Relaxed structures from a DFT study of an adatom of S on free-standing monolayer phosphorene

They can include metastable forms and reference structures, such as a clean host or a free molecule. Learned potentials proposed many of the starting structures, and made any amorphous part.

A slab (P144S, charge +2), relaxed in r2SCAN+rVV10:
145
Lattice="19.7268 0 0 0 27.5215 0 0 0 18" pbc="T T F"
P 1.644 11.873 7.011
P 4.932 11.874 7.012
P 8.22 11.876 7.012
P 11.508 11.874 7.012
P 14.796 11.873 7.012
P 18.084 11.872 7.012
P 0 13.34 6.999
P 3.288 13.34 7
P 6.576 13.341 7.003
P 9.865 13.341 7.003
P 13.152 13.34 7.001
P 16.44 13.34 6.999
P 1.647 16.47 7.004
P 4.935 16.471 7.007
P 8.22 16.475 7.008
P 11.505 16.471 7.007
P 14.793 16.47 7.004
P 18.084 16.469 7.002
P 0.002 17.938 7.018
P 3.292 17.938 7.019
P 6.576 17.941 7.025
P 9.864 17.941 7.025
P 13.149 17.938 7.02
P 16.439 17.938 7.018
P 1.644 7.279 7.084
P 4.934 7.283 7.081
P 8.22 7.283 7.079
P 11.506 7.283 7.081
P 14.797 7.279 7.084
P 18.084 7.277 7.089
P -0.001 8.745 7.054
P 3.287 8.746 7.052
P 6.577 8.75 7.05
P 9.863 8.75 7.05
P 13.153 8.746 7.052
P 16.441 8.745 7.055
P 1.663 21.07 7.102
P 4.937 21.096 7.122
P 8.22 21.097 7.123
P 11.504 21.096 7.122
P 14.778 21.07 7.102
P 18.084 21.073 7.114
P 1.649 2.701 7.223
P 4.93 2.691 7.222
P 8.22 2.684 7.224
P 11.51 2.691 7.223
P 14.792 2.701 7.223
P 6.578 4.15 7.172
P 9.862 4.15 7.173
P 3.294 4.166 7.168
P 13.146 4.166 7.168
P 16.449 4.15 7.192
P 19.718 4.15 7.192
P 0.009 22.538 7.174
P 16.432 22.539 7.174
P 3.29 22.555 7.189
P 6.578 22.562 7.186
P 9.863 22.562 7.186
P 13.151 22.555 7.189
P 18.084 2.675 7.272
P 4.92 25.655 7.298
P 8.22 25.655 7.282
P 11.52 25.655 7.299
P 3.273 27.114 7.332
P 6.57 27.114 7.292
P 9.871 27.114 7.292
P 13.168 27.114 7.332
P 1.627 25.653 7.353
P 14.814 25.653 7.353
P 18.083 25.683 7.367
P 0.002 27.128 7.439
P 16.438 27.128 7.439
P 0.001 9.606 9.133
P 3.288 9.605 9.13
P 6.577 9.606 9.129
P 9.864 9.606 9.13
P 13.152 9.605 9.131
P 16.44 9.606 9.133
P 1.645 11.07 9.114
P 4.932 11.069 9.113
P 8.22 11.07 9.113
P 11.508 11.069 9.113
P 14.796 11.07 9.114
P 18.084 11.07 9.115
P 0.001 14.171 9.09
P 3.288 14.171 9.092
P 6.577 14.171 9.094
P 9.864 14.171 9.094
P 13.152 14.171 9.092
P 16.44 14.171 9.09
P 1.645 15.636 9.092
P 4.932 15.634 9.094
P 8.22 15.635 9.094
P 11.508 15.634 9.094
P 14.796 15.636 9.092
P 18.084 15.636 9.09
P 0.003 18.716 9.128
P 3.292 18.721 9.13
P 6.577 18.725 9.135
P 9.863 18.725 9.135
P 13.149 18.721 9.131
P 16.437 18.716 9.128
P 3.292 5.049 9.238
P 6.577 5.045 9.238
P 9.863 5.045 9.238
P 13.148 5.049 9.238
P 1.647 6.512 9.2
P 4.936 6.511 9.194
P 8.22 6.508 9.193
P 11.504 6.512 9.194
P 14.793 6.512 9.2
P 18.084 6.512 9.207
P 1.647 20.182 9.166
P 4.933 20.186 9.18
P 8.22 20.188 9.182
P 11.508 20.186 9.181
P 14.794 20.182 9.167
P 18.084 20.178 9.174
P 4.939 1.926 9.34
P 8.22 1.913 9.337
P 11.501 1.926 9.34
P 1.666 1.974 9.344
P 14.775 1.974 9.344
P 0.003 5.049 9.256
P 16.438 5.049 9.256
P 0.061 23.204 9.315
P 16.38 23.204 9.316
P 3.299 23.29 9.319
P 6.58 23.311 9.308
P 9.86 23.311 9.309
P 13.141 23.29 9.319
P 18.084 24.624 9.346
P 6.574 0.45 9.373
P 9.866 0.45 9.373
P 3.284 0.475 9.402
P 13.156 0.475 9.403
P 18.084 1.962 9.413
P 1.648 24.745 9.412
P 14.792 24.745 9.412
P 4.932 24.77 9.367
P 8.22 24.781 9.355
P 11.509 24.77 9.368
P 0.028 0.513 9.504
P 16.412 0.513 9.504
S 18.084 25.634 11.001

A slab (P144S, charge +2), relaxed in r2SCAN+rVV10:
145
Lattice="19.7268 0 0 0 27.5215 0 0 0 18" pbc="T T F"
P 18.117 25.692 7.307
P 16.407 27.052 7.308
P 14.746 25.588 7.417
P 0.049 27.158 7.417
P 4.983 2.742 7.519
P 1.694 2.787 7.472
P 18.124 2.782 7.51
P 3.356 4.241 7.529
P 0.041 4.253 7.543
P 11.44 20.986 7.533
P 14.755 20.973 7.545
P 13.102 22.44 7.475
P 16.399 22.444 7.512
P 9.812 22.485 7.521
P 4.943 25.639 7.52
P 8.212 25.632 7.509
P 11.475 25.615 7.466
P 1.67 25.654 7.466
P 3.32 27.131 7.468
P 6.583 27.116 7.509
P 9.853 27.108 7.518
P 13.126 27.092 7.462
P 8.275 2.708 7.576
P 11.554 2.668 7.639
P 6.643 4.197 7.578
P 9.931 4.166 7.633
P 16.444 4.196 7.617
P 1.669 7.306 7.629
P 4.965 7.297 7.634
P 0.018 8.77 7.642
P 3.32 8.77 7.642
P 11.476 16.457 7.645
P 14.778 16.457 7.646
P 9.832 17.93 7.637
P 13.127 17.921 7.632
P 8.153 21.03 7.583
P 18.08 21.031 7.623
P 4.865 21.061 7.639
P 6.521 22.519 7.58
P 3.242 22.56 7.645
P 14.877 2.659 7.665
P 13.221 4.1 7.725
P 8.252 7.279 7.656
P 11.541 7.268 7.68
P 14.809 7.28 7.689
P 18.102 7.298 7.656
P 9.898 8.741 7.667
P 13.17 8.748 7.672
P 6.614 8.759 7.652
P 16.447 8.753 7.656
P 1.648 11.881 7.665
P 4.935 11.879 7.667
P 8.22 11.878 7.668
P 11.505 11.878 7.671
P 14.794 11.879 7.671
P 18.085 11.88 7.666
P 0.002 13.349 7.673
P 6.576 13.35 7.669
P 9.861 13.349 7.667
P 13.148 13.346 7.665
P 16.438 13.348 7.667
P 3.291 13.35 7.672
P 1.626 16.479 7.677
P 4.898 16.485 7.671
P 8.182 16.469 7.656
P 18.076 16.473 7.661
P 6.543 17.949 7.66
P 16.421 17.928 7.66
P 19.714 17.947 7.693
P 3.255 17.959 7.685
P 1.575 21.127 7.728
P 19.646 22.568 7.674
P 16.612 0.403 9.343
P 17.912 24.822 9.344
P 0.1 0.44 9.519
P 1.705 1.926 9.543
P 13.092 23.302 9.546
P 14.697 24.788 9.521
P 9.869 0.343 9.64
P 13.151 0.261 9.602
P 3.32 0.434 9.562
P 6.59 0.402 9.608
P 4.967 1.891 9.6
P 18.192 1.914 9.596
P 9.829 23.337 9.602
P 16.33 23.311 9.597
P 8.206 24.827 9.609
P 11.477 24.794 9.561
P 4.928 24.885 9.643
P 1.645 24.968 9.608
P 11.546 1.786 9.702
P 8.253 1.851 9.654
P 0.04 4.988 9.666
P 3.324 4.977 9.653
P 6.609 4.964 9.692
P 9.898 4.959 9.737
P 16.483 4.987 9.722
P 4.97 6.443 9.713
P 8.252 6.434 9.739
P 1.687 6.454 9.707
P 18.124 6.457 9.737
P 0.014 9.577 9.738
P 3.303 9.573 9.739
P 6.592 9.572 9.747
P 16.45 9.581 9.745
P 1.659 11.045 9.749
P 13.137 14.18 9.75
P 14.782 15.648 9.741
P 18.073 15.645 9.749
P 8.204 15.654 9.75
P 11.493 15.652 9.742
P 6.544 18.793 9.744
P 9.827 18.784 9.717
P 13.11 18.774 9.709
P 16.398 18.769 9.741
P 14.756 20.239 9.668
P 18.04 20.24 9.727
P 4.898 20.269 9.742
P 8.188 20.263 9.696
P 11.472 20.25 9.657
P 3.251 23.443 9.707
P 6.544 23.377 9.657
P 14.838 1.687 9.776
P 13.192 4.974 9.799
P 11.538 6.435 9.769
P 14.833 6.448 9.778
P 9.879 9.575 9.756
P 13.161 9.584 9.758
P 4.947 11.043 9.753
P 8.233 11.045 9.756
P 18.095 11.048 9.751
P 11.515 11.052 9.761
P 14.806 11.051 9.759
P 3.281 14.173 9.764
P 6.563 14.181 9.758
P 9.849 14.183 9.754
P 16.427 14.177 9.753
P 19.717 14.175 9.762
P 1.635 15.641 9.763
P 4.917 15.651 9.76
P 3.258 18.793 9.774
P 19.69 18.779 9.783
P 1.603 20.254 9.803
P 19.685 23.542 9.783
S 17.266 26.372 10.693

A slab (P144S, charge +2, net moment 2 μB), relaxed in r2SCAN+rVV10:
145
Lattice="19.7268 0 0 0 27.5215 0 0 0 18" pbc="T T F"
P 4.935 2.718 7.139
P 8.218 2.708 7.138
P 11.507 2.696 7.138
P 14.796 2.707 7.14
P 18.08 2.717 7.142
P 0.011 4.167 7.133
P 3.276 4.168 7.132
P 6.582 4.181 7.106
P 9.866 4.167 7.11
P 13.149 4.167 7.11
P 16.433 4.18 7.107
P 1.644 7.293 7.087
P 4.93 7.299 7.082
P 8.223 7.304 7.078
P 11.507 7.3 7.077
P 14.792 7.304 7.078
P 18.084 7.3 7.082
P 0.003 8.765 7.078
P 3.285 8.765 7.077
P 6.574 8.762 7.075
P 9.865 8.77 7.074
P 13.149 8.771 7.074
P 16.44 8.763 7.076
P 1.643 11.876 7.071
P 4.93 11.88 7.069
P 8.221 11.882 7.071
P 11.508 11.878 7.074
P 14.794 11.882 7.075
P 18.083 11.88 7.074
P 0.001 13.346 7.07
P 3.286 13.346 7.067
P 6.575 13.342 7.068
P 9.865 13.347 7.072
P 13.151 13.347 7.074
P 16.439 13.343 7.073
P 1.644 16.455 7.067
P 4.934 16.461 7.069
P 8.224 16.461 7.072
P 11.507 16.46 7.073
P 14.79 16.46 7.073
P 18.081 16.46 7.07
P 0 17.926 7.071
P 3.288 17.927 7.071
P 6.579 17.924 7.073
P 9.865 17.93 7.077
P 13.149 17.93 7.077
P 16.435 17.922 7.073
P 1.644 21.046 7.109
P 4.948 21.046 7.099
P 18.066 21.046 7.098
P 8.225 21.072 7.117
P 11.507 21.071 7.117
P 14.789 21.072 7.117
P 3.295 22.515 7.138
P 9.865 22.54 7.148
P 13.149 22.54 7.149
P 19.719 22.515 7.139
P 1.644 2.685 7.192
P 6.577 22.528 7.153
P 16.438 22.528 7.153
P 8.208 25.649 7.211
P 11.508 25.644 7.194
P 14.807 25.649 7.215
P 6.56 27.106 7.234
P 9.858 27.109 7.194
P 13.157 27.109 7.197
P 16.455 27.106 7.239
P 4.913 25.647 7.266
P 18.101 25.648 7.27
P 1.643 25.672 7.291
P 0 27.123 7.347
P 3.287 27.123 7.344
P 8.227 1.919 9.247
P 11.507 1.911 9.246
P 14.787 1.92 9.25
P -0.001 5.03 9.212
P 3.289 5.029 9.211
P 6.58 5.031 9.19
P 9.865 5.024 9.191
P 13.149 5.024 9.191
P 16.435 5.032 9.19
P 1.644 6.497 9.191
P 4.934 6.491 9.182
P 8.224 6.49 9.176
P 11.507 6.491 9.175
P 14.79 6.49 9.176
P 18.081 6.491 9.182
P 0.002 9.592 9.169
P 3.287 9.592 9.168
P 6.575 9.596 9.165
P 9.864 9.593 9.166
P 13.149 9.592 9.168
P 16.439 9.595 9.167
P 1.644 11.061 9.167
P 4.93 11.058 9.164
P 8.22 11.057 9.165
P 11.507 11.062 9.168
P 14.794 11.056 9.168
P 18.084 11.056 9.168
P 0.001 14.169 9.162
P 3.287 14.168 9.16
P 6.575 14.172 9.16
P 9.864 14.168 9.165
P 13.15 14.169 9.168
P 16.439 14.173 9.165
P 1.645 15.638 9.16
P 4.931 15.633 9.16
P 8.22 15.632 9.163
P 11.507 15.637 9.166
P 14.793 15.634 9.165
P 18.084 15.635 9.163
P -0.002 18.73 9.169
P 3.289 18.73 9.17
P 6.58 18.738 9.171
P 9.866 18.74 9.175
P 13.149 18.74 9.175
P 16.434 18.738 9.17
P 1.644 20.197 9.188
P 4.934 20.196 9.181
P 8.221 20.202 9.194
P 11.507 20.209 9.195
P 14.793 20.202 9.193
P 18.081 20.196 9.18
P 9.862 0.444 9.273
P 13.152 0.445 9.276
P 6.571 0.474 9.303
P 16.444 0.475 9.308
P 1.644 1.958 9.326
P 4.952 1.968 9.252
P 18.063 1.969 9.255
P 3.349 23.219 9.267
P 19.666 23.218 9.268
P 6.587 23.309 9.268
P 9.868 23.326 9.256
P 13.145 23.326 9.257
P 16.428 23.308 9.269
P 1.644 24.638 9.28
P 4.935 24.762 9.334
P 8.22 24.785 9.29
P 11.507 24.8 9.279
P 14.795 24.784 9.293
P 18.08 24.76 9.337
P 3.317 0.507 9.408
P 19.699 0.507 9.411
S 1.643 25.652 10.933

A slab (P144S), relaxed in r2SCAN+rVV10:
145
Lattice="19.7268 0 0 0 27.5215 0 0 0 18" pbc="T T F"
P 0 8.757 7.036
P 3.29 8.756 7.037
P 6.579 8.757 7.034
P 9.864 8.754 7.034
P 13.148 8.756 7.033
P 16.437 8.756 7.036
P 1.644 11.879 7.009
P 4.931 11.879 7.006
P 8.219 11.877 7.003
P 11.508 11.878 7.003
P 14.797 11.878 7.005
P 18.084 11.879 7.009
P 3.287 13.35 7.004
P 6.575 13.348 7
P 9.863 13.348 6.998
P 13.152 13.348 6.999
P 16.44 13.35 7.003
P 0 13.35 7.006
P 1.642 16.477 7.028
P 4.93 16.475 7.021
P 8.22 16.471 7.014
P 11.507 16.471 7.014
P 14.797 16.475 7.019
P 18.086 16.476 7.027
P 3.286 17.946 7.044
P 6.577 17.943 7.036
P 9.863 17.943 7.031
P 13.15 17.942 7.034
P 16.441 17.946 7.043
P 0.001 4.174 7.132
P 3.303 4.18 7.12
P 6.58 4.158 7.134
P 9.863 4.155 7.131
P 13.148 4.157 7.132
P 16.424 4.179 7.119
P 1.645 7.287 7.064
P 4.935 7.286 7.06
P 8.22 7.283 7.059
P 11.507 7.283 7.058
P 14.792 7.286 7.059
P 18.083 7.287 7.064
P 0 17.949 7.051
P 1.634 21.071 7.129
P 4.937 21.056 7.097
P 8.22 21.073 7.097
P 11.506 21.073 7.096
P 14.79 21.056 7.096
P 18.094 21.071 7.129
P 3.291 22.525 7.144
P 6.572 22.537 7.137
P 9.864 22.544 7.134
P 13.154 22.536 7.135
P 16.436 22.525 7.142
P 1.652 2.708 7.171
P 4.933 2.694 7.177
P 8.22 2.686 7.169
P 11.506 2.686 7.168
P 14.794 2.693 7.177
P 18.076 2.708 7.171
P 0 22.552 7.197
P 8.212 25.647 7.205
P 11.515 25.648 7.204
P 14.813 25.648 7.248
P 6.561 27.112 7.229
P 9.863 27.112 7.208
P 13.165 27.112 7.228
P 4.914 25.647 7.251
P 0 27.086 7.342
P 3.269 27.113 7.291
P 16.458 27.114 7.29
P 1.644 25.635 7.364
P 18.083 25.636 7.362
P 0 9.604 9.116
P 3.289 9.604 9.116
P 6.577 9.604 9.113
P 9.864 9.603 9.113
P 13.15 9.604 9.112
P 16.438 9.603 9.115
P 1.645 11.071 9.104
P 4.933 11.072 9.102
P 8.221 11.072 9.099
P 11.507 11.072 9.098
P 14.794 11.072 9.101
P 18.082 11.071 9.104
P 0 14.165 9.098
P 3.289 14.165 9.096
P 6.577 14.165 9.091
P 9.864 14.164 9.09
P 13.15 14.165 9.09
P 16.438 14.165 9.095
P 1.645 15.633 9.109
P 4.933 15.634 9.103
P 8.221 15.633 9.097
P 11.506 15.633 9.097
P 14.794 15.634 9.102
P 18.082 15.633 9.109
P 3.292 18.726 9.149
P 6.581 18.727 9.139
P 9.864 18.731 9.134
P 13.146 18.727 9.137
P 16.434 18.726 9.148
P 0 5.043 9.201
P 3.294 5.044 9.192
P 6.579 5.036 9.201
P 9.864 5.033 9.199
P 13.149 5.035 9.199
P 16.433 5.044 9.191
P 1.647 6.51 9.169
P 4.938 6.509 9.166
P 8.222 6.504 9.165
P 11.506 6.503 9.164
P 14.789 6.509 9.165
P 18.08 6.51 9.169
P 0 18.726 9.158
P 1.647 20.192 9.195
P 4.937 20.193 9.17
P 8.221 20.199 9.166
P 11.506 20.199 9.165
P 14.79 20.193 9.169
P 18.079 20.192 9.195
P 6.584 23.307 9.25
P 9.864 23.319 9.243
P 13.143 23.307 9.247
P 6.576 0.439 9.307
P 9.864 0.427 9.291
P 13.151 0.439 9.307
P 0.001 0.601 9.327
P 4.946 1.925 9.293
P 8.225 1.903 9.275
P 11.502 1.903 9.274
P 14.781 1.925 9.293
P 1.709 2.012 9.303
P 18.017 2.012 9.303
P 0 23.27 9.331
P 3.31 23.257 9.26
P 16.417 23.257 9.258
P 4.928 24.76 9.314
P 8.219 24.786 9.278
P 11.509 24.786 9.277
P 14.799 24.76 9.311
P 3.295 0.464 9.359
P 16.433 0.464 9.358
P 1.675 24.72 9.418
P 18.052 24.72 9.416
S 0.002 27.138 11.002

A slab (P144S, charge +1, net moment 1 μB), relaxed in r2SCAN+rVV10:
145
Lattice="19.7268 0 0 0 27.5215 0 0 0 18" pbc="T T F"
P 1.645 7.281 7.02
P 4.936 7.281 7.021
P 8.22 7.278 7.025
P 11.507 7.278 7.025
P 14.792 7.281 7.021
P 18.082 7.281 7.02
P 3.291 8.75 6.991
P 6.579 8.75 6.994
P 9.864 8.746 6.996
P 13.148 8.75 6.994
P 16.436 8.75 6.992
P 0 8.751 6.989
P 1.644 11.887 6.97
P 4.932 11.886 6.971
P 8.22 11.886 6.973
P 11.508 11.886 6.973
P 14.796 11.886 6.971
P 18.083 11.887 6.97
P 0 13.357 6.98
P 3.288 13.357 6.98
P 6.576 13.355 6.981
P 9.864 13.354 6.981
P 13.151 13.355 6.981
P 16.439 13.357 6.98
P 1.643 16.489 7.036
P 4.931 16.488 7.034
P 8.221 16.484 7.033
P 11.507 16.484 7.033
P 14.796 16.488 7.034
P 18.085 16.489 7.037
P 6.58 4.135 7.136
P 9.864 4.133 7.137
P 13.147 4.135 7.136
P 0 4.156 7.128
P 3.305 4.16 7.117
P 16.422 4.16 7.118
P 0 17.959 7.079
P 3.287 17.956 7.074
P 6.578 17.953 7.072
P 9.864 17.953 7.071
P 13.15 17.953 7.072
P 16.44 17.957 7.075
P 1.652 2.691 7.188
P 4.933 2.675 7.202
P 8.221 2.667 7.198
P 11.507 2.667 7.199
P 14.794 2.675 7.202
P 18.075 2.691 7.188
P 1.634 21.077 7.194
P 4.938 21.063 7.169
P 8.222 21.079 7.175
P 11.506 21.079 7.176
P 14.789 21.063 7.17
P 18.093 21.077 7.195
P 3.292 22.529 7.224
P 6.574 22.539 7.225
P 9.864 22.546 7.227
P 13.154 22.539 7.226
P 16.435 22.529 7.225
P 0 22.555 7.274
P 4.917 25.636 7.335
P 8.214 25.637 7.296
P 11.514 25.637 7.297
P 14.811 25.636 7.335
P 6.564 27.098 7.304
P 9.864 27.098 7.288
P 13.164 27.098 7.305
P 1.645 25.623 7.442
P 18.082 25.623 7.443
P 0 27.07 7.387
P 3.271 27.099 7.358
P 16.457 27.098 7.359
P 1.647 6.519 9.133
P 4.936 6.515 9.135
P 8.221 6.51 9.139
P 11.506 6.51 9.139
P 14.791 6.515 9.135
P 18.081 6.519 9.133
P 0 9.598 9.069
P 3.288 9.599 9.071
P 6.576 9.6 9.074
P 9.864 9.6 9.075
P 13.151 9.6 9.074
P 16.439 9.599 9.072
P 1.644 11.064 9.061
P 4.932 11.065 9.063
P 8.22 11.065 9.065
P 11.507 11.065 9.065
P 14.796 11.065 9.063
P 18.083 11.064 9.062
P 0 14.153 9.082
P 3.288 14.153 9.082
P 6.575 14.154 9.082
P 9.864 14.153 9.083
P 13.152 14.154 9.082
P 16.439 14.153 9.082
P 1.644 15.619 9.109
P 4.932 15.619 9.107
P 8.22 15.618 9.106
P 11.507 15.618 9.107
P 14.796 15.619 9.107
P 18.083 15.619 9.109
P 6.577 5.046 9.191
P 9.864 5.044 9.192
P 13.151 5.046 9.191
P 0 5.054 9.184
P 3.291 5.053 9.178
P 16.436 5.053 9.178
P 0 18.711 9.199
P 3.291 18.712 9.191
P 6.579 18.713 9.187
P 9.864 18.716 9.186
P 13.148 18.713 9.187
P 16.437 18.712 9.192
P 4.935 20.177 9.235
P 8.22 20.181 9.236
P 11.507 20.181 9.236
P 14.792 20.177 9.236
P 4.943 1.937 9.33
P 8.224 1.917 9.319
P 11.503 1.917 9.319
P 14.784 1.937 9.33
P 1.706 2.022 9.329
P 18.021 2.022 9.329
P 1.646 20.176 9.254
P 18.081 20.176 9.254
P 3.309 23.254 9.345
P 6.582 23.303 9.342
P 9.864 23.315 9.34
P 13.145 23.303 9.343
P 16.418 23.254 9.346
P 9.864 0.444 9.361
P 3.293 0.478 9.417
P 6.575 0.455 9.373
P 13.152 0.455 9.374
P 16.435 0.478 9.417
P 0 0.606 9.362
P 0 23.266 9.413
P 4.927 24.755 9.403
P 8.218 24.781 9.374
P 11.509 24.781 9.375
P 14.8 24.755 9.404
P 1.673 24.717 9.504
P 18.055 24.717 9.505
S 0.001 27.136 11.03

A slab (P144S), relaxed in HSE06:
145
Lattice="19.7035 0 0 0 27.4992 0 0 0 18" pbc="T T F"
P 1.642 11.858 7.025
P 4.926 11.857 7.026
P 8.21 11.857 7.028
P 11.494 11.857 7.028
P 14.778 11.857 7.027
P 18.061 11.858 7.025
P 0 13.328 7.007
P 3.284 13.328 7.007
P 6.569 13.327 7.008
P 9.852 13.326 7.01
P 13.135 13.327 7.009
P 16.419 13.328 7.007
P 8.211 16.448 6.996
P 11.493 16.448 6.997
P 1.641 16.454 6.998
P 4.926 16.452 6.996
P 14.778 16.452 6.997
P 18.063 16.453 6.999
P 0 17.925 7.011
P 3.284 17.923 7.007
P 6.57 17.92 7.006
P 9.852 17.92 7.006
P 13.133 17.92 7.006
P 16.42 17.923 7.007
P 1.644 7.278 7.106
P 4.931 7.277 7.107
P 8.211 7.274 7.111
P 11.493 7.274 7.111
P 14.773 7.277 7.108
P 18.06 7.278 7.106
P 0 8.746 7.073
P 3.287 8.745 7.076
P 6.572 8.746 7.079
P 9.852 8.743 7.082
P 13.132 8.746 7.08
P 16.416 8.745 7.077
P 4.933 21.04 7.06
P 14.771 21.04 7.061
P 1.632 21.055 7.084
P 8.212 21.056 7.067
P 11.492 21.056 7.067
P 18.071 21.055 7.084
P 3.289 22.509 7.107
P 6.566 22.52 7.109
P 9.852 22.527 7.111
P 13.137 22.52 7.11
P 16.415 22.509 7.108
P 1.65 2.715 7.198
P 4.928 2.698 7.208
P 8.211 2.69 7.205
P 11.493 2.69 7.205
P 14.776 2.698 7.209
P 18.054 2.715 7.198
P 0 4.181 7.169
P 3.3 4.183 7.161
P 6.573 4.162 7.178
P 9.852 4.159 7.178
P 13.131 4.161 7.178
P 16.404 4.183 7.162
P 0 22.536 7.158
P 4.91 25.633 7.243
P 8.203 25.634 7.204
P 11.5 25.633 7.204
P 14.793 25.632 7.244
P 6.555 27.097 7.238
P 9.852 27.098 7.221
P 13.148 27.097 7.239
P 3.266 27.097 7.294
P 16.437 27.096 7.293
P 1.642 25.618 7.354
P 18.062 25.618 7.355
P -0.001 27.068 7.352
P 0 9.6 9.136
P 3.285 9.601 9.139
P 6.568 9.602 9.142
P 9.852 9.602 9.145
P 13.135 9.602 9.142
P 16.419 9.601 9.14
P 1.642 11.069 9.115
P 4.926 11.069 9.116
P 8.21 11.07 9.119
P 11.494 11.07 9.119
P 14.778 11.069 9.117
P 18.062 11.069 9.115
P 0 14.162 9.079
P 3.284 14.162 9.079
P 6.568 14.162 9.079
P 9.852 14.161 9.081
P 13.136 14.162 9.08
P 16.42 14.162 9.079
P 1.642 15.63 9.075
P 4.926 15.63 9.074
P 8.21 15.629 9.074
P 11.493 15.629 9.075
P 14.778 15.63 9.074
P 18.062 15.63 9.075
P 0 18.711 9.103
P 3.287 18.711 9.097
P 6.571 18.712 9.094
P 9.852 18.715 9.094
P 13.132 18.712 9.094
P 16.417 18.711 9.097
P 1.644 20.177 9.137
P 4.93 20.178 9.12
P 8.211 20.182 9.123
P 11.493 20.181 9.123
P 14.774 20.178 9.121
P 18.059 20.176 9.138
P 0 5.038 9.23
P 3.288 5.037 9.225
P 6.57 5.028 9.237
P 9.852 5.025 9.238
P 13.134 5.028 9.237
P 16.416 5.036 9.225
P 1.645 6.505 9.201
P 4.932 6.502 9.202
P 8.212 6.496 9.206
P 11.492 6.495 9.206
P 14.772 6.501 9.203
P 18.059 6.504 9.201
P 3.306 23.226 9.217
P 16.397 23.226 9.218
P 6.575 23.277 9.214
P 9.852 23.289 9.212
P 13.128 23.277 9.215
P 6.568 0.43 9.312
P 9.852 0.418 9.299
P 13.136 0.43 9.312
P 0 0.594 9.33
P 4.938 1.915 9.305
P 8.214 1.894 9.293
P 11.489 1.893 9.293
P 14.765 1.915 9.306
P 1.708 1.999 9.312
P 17.996 1.999 9.312
P 0 23.239 9.284
P 4.921 24.727 9.286
P 14.783 24.727 9.287
P 8.208 24.755 9.256
P 11.495 24.755 9.257
P 3.291 0.453 9.357
P 16.412 0.453 9.356
P 1.672 24.687 9.388
P 18.032 24.687 9.389
S 0.002 27.112 11.004

A slab (P144S, charge -1, net moment 1 μB), relaxed in r2SCAN+rVV10:
145
Lattice="19.7268 0 0 0 27.5215 0 0 0 18" pbc="T T F"
P 11.506 7.293 7.049
P 14.791 7.298 7.05
P 0 8.767 7.042
P 3.291 8.765 7.043
P 6.58 8.767 7.04
P 9.863 8.763 7.038
P 13.146 8.766 7.037
P 16.437 8.765 7.04
P 1.644 11.883 7.038
P 4.932 11.883 7.034
P 8.22 11.882 7.029
P 11.507 11.883 7.027
P 14.795 11.884 7.03
P 18.084 11.883 7.036
P 0.001 13.352 7.039
P 3.288 13.352 7.038
P 6.576 13.351 7.033
P 9.863 13.352 7.03
P 13.151 13.352 7.03
P 16.44 13.352 7.035
P 4.931 16.465 7.045
P 8.221 16.461 7.04
P 11.505 16.461 7.039
P 14.796 16.465 7.042
P 18.085 16.466 7.05
P 6.578 17.93 7.048
P 9.863 17.931 7.044
P 13.148 17.93 7.046
P 1.651 2.717 7.121
P 4.935 2.704 7.123
P 8.221 2.696 7.113
P 11.506 2.696 7.112
P 14.792 2.704 7.121
P 18.077 2.716 7.121
P 0 4.184 7.092
P 3.303 4.187 7.08
P 6.581 4.168 7.093
P 9.863 4.165 7.089
P 13.146 4.168 7.091
P 16.425 4.187 7.079
P 1.645 7.298 7.056
P 4.937 7.299 7.052
P 8.221 7.294 7.05
P 18.083 7.297 7.055
P 1.643 16.466 7.051
P 0 17.936 7.062
P 3.287 17.935 7.056
P 16.44 17.935 7.054
P 4.938 21.046 7.075
P 14.789 21.045 7.072
P 1.635 21.061 7.106
P 8.222 21.06 7.076
P 11.504 21.059 7.075
P 18.093 21.061 7.105
P 3.292 22.516 7.111
P 6.574 22.523 7.1
P 9.863 22.532 7.096
P 13.152 22.523 7.097
P 16.435 22.515 7.107
P 8.214 25.643 7.145
P 11.512 25.643 7.143
P 9.863 27.11 7.142
P 0 22.541 7.162
P 4.915 25.644 7.192
P 14.811 25.644 7.187
P 3.271 27.11 7.225
P 6.564 27.107 7.164
P 13.162 27.107 7.16
P 16.456 27.111 7.22
P 1.644 25.633 7.298
P 18.084 25.634 7.295
P 0.001 27.085 7.293
P 0 9.596 9.135
P 3.291 9.596 9.136
P 6.578 9.596 9.134
P 9.864 9.597 9.132
P 13.149 9.596 9.13
P 16.436 9.596 9.133
P 1.645 11.062 9.135
P 4.934 11.064 9.132
P 8.221 11.065 9.129
P 11.507 11.065 9.126
P 14.793 11.064 9.127
P 18.081 11.062 9.132
P 0 14.168 9.138
P 3.29 14.168 9.137
P 6.577 14.167 9.133
P 9.864 14.166 9.131
P 13.15 14.166 9.13
P 16.437 14.167 9.134
P 1.645 15.635 9.144
P 4.934 15.636 9.139
P 8.221 15.634 9.136
P 11.507 15.634 9.134
P 14.793 15.636 9.137
P 18.081 15.635 9.143
P 6.581 18.738 9.149
P 9.864 18.74 9.147
P 13.146 18.738 9.148
P 6.578 0.437 9.25
P 9.864 0.425 9.233
P 13.149 0.436 9.247
P 4.947 1.92 9.24
P 8.226 1.899 9.221
P 11.502 1.899 9.22
P 14.78 1.919 9.238
P 0 5.035 9.174
P 3.295 5.033 9.166
P 6.579 5.025 9.177
P 9.864 5.022 9.174
P 13.148 5.025 9.175
P 16.432 5.033 9.165
P 1.648 6.499 9.159
P 4.939 6.498 9.157
P 8.223 6.492 9.156
P 11.505 6.492 9.155
P 14.788 6.498 9.154
P 18.078 6.499 9.158
P 0 18.737 9.166
P 3.294 18.736 9.159
P 16.433 18.736 9.157
P 1.648 20.201 9.187
P 4.938 20.204 9.164
P 8.222 20.208 9.163
P 11.506 20.208 9.162
P 14.789 20.205 9.162
P 18.078 20.202 9.185
P 3.313 23.265 9.226
P 6.585 23.315 9.213
P 9.864 23.326 9.205
P 13.142 23.315 9.209
P 16.413 23.265 9.222
P 8.22 24.792 9.23
P 11.508 24.792 9.228
P 3.298 0.459 9.3
P 16.429 0.458 9.296
P 0 0.601 9.284
P 1.714 2.007 9.253
P 18.012 2.006 9.252
P -0.001 23.284 9.293
P 4.93 24.767 9.268
P 14.796 24.768 9.263
P 1.677 24.73 9.362
P 18.048 24.73 9.359
S 0.001 27.156 10.973
